Relaxed structures: Fm-3m Pt(110) on P-3m1 CaI2(0001)

8 cells of Pt(110) on 5 of CaI2(0001), with [001] along [1-100]; the film is strained by +0.4% and −1.6% in the plane and +1.2% along its normal. The learned potential PET-MAD placed the film on the substrate, for up to three pairs of terminations. DFT then relaxed up to 6 Å on each side of the interface, with the rest of the substrate held and the rest of the film rigid, and the same atoms of each slab alone.

The strained slab of Fm-3m Pt(110) alone (Pt72), relaxed in r2SCAN+rVV10:
72
Lattice="0 7.7468 0 -11.1816 -3.8734 0 0 0 24" pbc="T T F"
Pt -10.37 -2.585 6.542
Pt -7.575 -2.585 6.542
Pt -10.37 1.29 6.541
Pt -7.575 1.29 6.541
Pt -4.779 1.289 6.542
Pt -1.984 1.288 6.542
Pt -4.779 5.162 6.542
Pt -1.984 5.163 6.542
Pt -8.974 -0.648 7.744
Pt -6.179 -0.648 7.745
Pt -3.383 -0.648 7.746
Pt -8.974 3.226 7.747
Pt -6.178 3.226 7.746
Pt -3.383 3.226 7.745
Pt -0.587 3.226 7.744
Pt -0.588 7.099 7.747
Pt -10.374 -2.584 9.236
Pt -7.579 -2.584 9.236
Pt -10.375 1.289 9.236
Pt -7.579 1.289 9.236
Pt -4.784 1.289 9.236
Pt -1.989 1.289 9.236
Pt -4.784 5.162 9.236
Pt -1.989 5.162 9.236
Pt -8.978 -0.648 10.603
Pt -6.183 -0.648 10.603
Pt -3.387 -0.648 10.604
Pt -8.978 3.225 10.604
Pt -6.183 3.225 10.603
Pt -3.387 3.225 10.603
Pt -0.592 3.225 10.603
Pt -0.592 7.099 10.604
Pt -10.376 -2.585 12.007
Pt -7.58 -2.585 12.007
Pt -10.376 1.289 12.007
Pt -7.58 1.289 12.007
Pt -4.785 1.289 12.007
Pt -1.99 1.289 12.007
Pt -4.785 5.162 12.007
Pt -1.99 5.162 12.007
Pt -8.977 -0.647 13.385
Pt -6.181 -0.647 13.385
Pt -3.386 -0.647 13.385
Pt -8.977 3.226 13.385
Pt -6.181 3.226 13.385
Pt -3.386 3.226 13.385
Pt -0.59 3.226 13.385
Pt -0.59 7.099 13.385
Pt -10.373 -2.583 14.791
Pt -7.577 -2.583 14.791
Pt -10.373 1.29 14.791
Pt -7.577 1.29 14.791
Pt -4.782 1.29 14.791
Pt -1.987 1.29 14.791
Pt -4.782 5.164 14.791
Pt -1.987 5.164 14.791
Pt -8.972 -0.647 16.286
Pt -6.177 -0.647 16.286
Pt -3.381 -0.647 16.286
Pt -8.972 3.226 16.286
Pt -6.177 3.226 16.286
Pt -3.381 3.226 16.286
Pt -0.586 3.226 16.286
Pt -0.586 7.1 16.286
Pt -10.367 -2.583 17.497
Pt -7.571 -2.583 17.497
Pt -10.367 1.29 17.497
Pt -7.571 1.29 17.497
Pt -4.776 1.29 17.497
Pt -1.981 1.29 17.497
Pt -4.776 5.163 17.497
Pt -1.981 5.163 17.497
